Relaxed structures: F-43m AlP(110) on P42/mnm SnO2(100)

3 cells of AlP(110) on 4 of SnO2(100), with [1-1-2] along [001]; the film is strained by +0.4% and −4.2% in the plane and +1.5% along its normal. The learned potential PET-MAD placed the film on the substrate, for up to three pairs of terminations. DFT then relaxed up to 6 Å on each side of the interface, with the rest of the substrate held and the rest of the film rigid, and the same atoms of each slab alone.

The interface (30 Al, 64 O, 30 P and 32 Sn atoms), relaxed in r2SCAN+rVV10:
156
Lattice="6.4097 0 0 0 9.5039 0 0 0 51.2" pbc="T T F"
O 3.204 1.725 6.669
O 6.409 1.725 6.669
O 3.204 6.477 6.669
O 6.409 6.477 6.669
Sn 1.601 2.321 7.703
Sn 4.806 2.321 7.703
Sn 1.601 7.073 7.703
Sn 4.806 7.073 7.703
O 0 3.425 8.562
O 3.205 3.425 8.562
O 0 8.177 8.562
O 3.205 8.177 8.562
O 1.601 0.973 9.22
O 4.806 0.973 9.22
O 1.601 5.725 9.22
O 4.806 5.725 9.22
Sn 3.203 0.005 10.105
Sn 6.408 0.005 10.105
Sn 3.203 4.757 10.105
Sn 6.408 4.757 10.105
O 1.601 3.822 11.013
O 4.806 3.822 11.013
O 1.601 8.574 11.013
O 4.806 8.574 11.013
O 0 1.451 11.564
O 3.205 1.451 11.564
O 0 6.203 11.564
O 3.205 6.203 11.564
Sn 1.602 2.376 12.477
Sn 4.807 2.376 12.477
Sn 1.602 7.128 12.477
Sn 4.807 7.128 12.477
O 0 3.3 13.4
O 3.205 3.3 13.4
O 0 8.052 13.4
O 3.205 8.052 13.4
O 1.602 0.923 13.929
O 4.807 0.923 13.929
O 1.602 5.676 13.929
O 4.807 5.676 13.929
Sn 0 0 14.853
Sn 3.205 0 14.853
Sn 0 4.752 14.853
Sn 3.205 4.752 14.853
O 1.602 3.828 15.776
O 4.807 3.828 15.776
O 1.602 8.58 15.776
O 4.807 8.58 15.776
O 0 1.452 16.305
O 3.205 1.452 16.305
O 0 6.204 16.305
O 3.205 6.204 16.305
Sn 1.602 2.376 17.229
Sn 4.807 2.376 17.229
Sn 1.602 7.128 17.229
Sn 4.807 7.128 17.229
O 0 3.3 18.152
O 3.205 3.3 18.152
O 0 8.052 18.152
O 3.205 8.052 18.152
O 1.602 0.923 18.681
O 4.807 0.923 18.681
O 1.602 5.676 18.681
O 4.807 5.676 18.681
Sn 0 0 19.605
Sn 3.205 0 19.605
Sn 0 4.752 19.605
Sn 3.205 4.752 19.605
O 1.606 3.827 20.509
O 4.802 3.843 20.515
O 4.835 8.544 20.486
O 1.575 8.574 20.538
O 0.009 1.514 21.03
O 3.17 6.176 21.028
O 0.023 6.172 21.078
O 3.205 1.399 21.167
Sn 4.808 7.039 21.921
Sn 4.838 2.445 21.992
Sn 1.568 2.457 22.007
Sn 1.595 7.111 22.01
O 3.262 8.121 22.598
O 3.205 3.288 22.939
O 6.387 3.443 22.907
O 6.347 7.969 23.01
O 4.988 0.968 23.404
O 4.659 5.651 23.436
O 1.518 1.049 23.496
O 1.646 5.662 23.459
Sn 3.242 0.111 23.86
Sn 6.393 4.916 24.424
Sn 3.146 4.662 24.502
Sn 0.042 9.356 24.557
O 1.95 8.355 24.83
O 4.52 3.276 25.346
O 1.554 3.563 25.264
O 4.398 8.996 25.404
Al 2.96 8.473 26.391
Al 1.033 2.707 26.701
P 3.214 6.162 26.658
P 0.998 0.378 26.872
P 5.184 3.293 26.861
Al 5.436 5.613 26.962
P 3.982 9.45 28.561
Al 4.068 2.3 28.694
Al 2.188 5.607 28.712
Al 6.234 8.934 28.707
P 1.967 3.292 28.758
P 0.057 6.571 28.767
P 5.171 3.243 30.601
Al 5.31 5.621 30.634
Al 3.123 8.797 30.634
P 0.931 0.111 30.671
Al 0.94 2.451 30.689
P 3.142 6.441 30.68
P 4.15 0.097 32.616
Al 4.188 2.455 32.615
P 2.014 3.265 32.616
Al 2.051 5.623 32.615
P 6.287 6.433 32.616
Al 6.325 8.791 32.615
P 0.946 0.097 34.576
Al 0.983 2.455 34.575
P 5.219 3.265 34.576
Al 5.256 5.623 34.575
P 3.082 6.433 34.576
Al 3.12 8.791 34.575
P 4.15 0.097 36.536
Al 4.188 2.455 36.535
P 2.014 3.265 36.536
Al 2.051 5.623 36.535
P 6.287 6.433 36.536
Al 6.325 8.791 36.535
P 0.946 0.097 38.495
Al 0.983 2.455 38.495
P 5.219 3.265 38.495
Al 5.256 5.623 38.495
P 3.082 6.433 38.495
Al 3.12 8.791 38.495
Al 4.178 2.44 40.426
Al 2.041 5.608 40.426
Al 6.314 8.776 40.426
P 4.132 0.078 40.472
P 1.995 3.246 40.472
P 6.268 6.413 40.472
P 0.942 0.099 42.383
P 5.215 3.267 42.383
P 3.079 6.435 42.383
Al 0.983 2.463 42.493
Al 5.256 5.631 42.493
Al 3.12 8.799 42.493
Al 3.861 2.211 43.939
Al 1.724 5.378 43.939
Al 5.997 8.546 43.939
P 4.017 -0.001 44.563
P 1.881 3.167 44.563
P 6.154 6.335 44.563

The strained slab of F-43m AlP(110) alone (30 Al and 30 P atoms), relaxed in r2SCAN+rVV10:
60
Lattice="6.4097 0 0 0 9.5039 0 0 0 32" pbc="T T F"
P 0.815 0.029 6.972
P 5.088 3.197 6.972
P 2.951 6.365 6.972
Al 0.67 2.248 7.588
Al 4.943 5.415 7.588
Al 2.806 8.583 7.588
Al 4.198 2.495 9.046
Al 2.062 5.663 9.047
Al 6.335 8.831 9.047
P 4.151 0.13 9.16
P 2.014 3.298 9.16
P 6.288 6.466 9.16
P 0.926 0.105 11.075
Al 0.978 2.47 11.122
P 5.199 3.273 11.075
Al 5.252 5.638 11.122
P 3.063 6.441 11.075
Al 3.115 8.806 11.122
P 4.152 0.124 13.062
Al 4.19 2.482 13.062
P 2.016 3.292 13.062
Al 2.054 5.65 13.062
P 6.289 6.46 13.062
Al 6.327 8.818 13.062
P 0.948 0.124 15.022
Al 0.985 2.482 15.021
P 5.221 3.292 15.022
Al 5.258 5.65 15.021
P 3.084 6.46 15.022
Al 3.122 8.818 15.021
P 4.152 0.124 16.982
Al 4.19 2.482 16.981
P 2.016 3.292 16.982
Al 2.054 5.65 16.981
P 6.289 6.46 16.982
Al 6.327 8.818 16.981
P 0.948 0.124 18.942
Al 0.985 2.482 18.941
P 5.221 3.292 18.942
Al 5.258 5.65 18.941
P 3.084 6.46 18.942
Al 3.122 8.818 18.941
P 4.134 0.104 20.918
Al 4.18 2.467 20.872
P 1.997 3.272 20.918
Al 2.043 5.635 20.872
P 6.271 6.44 20.918
Al 6.316 8.803 20.872
P 0.944 0.126 22.83
P 5.218 3.294 22.83
P 3.081 6.462 22.83
Al 0.986 2.49 22.939
Al 5.259 5.658 22.939
Al 3.122 8.826 22.939
Al 3.863 2.237 24.386
Al 1.726 5.405 24.386
Al 5.999 8.573 24.386
P 4.019 0.026 25.009
P 1.883 3.194 25.009
P 6.156 6.362 25.009
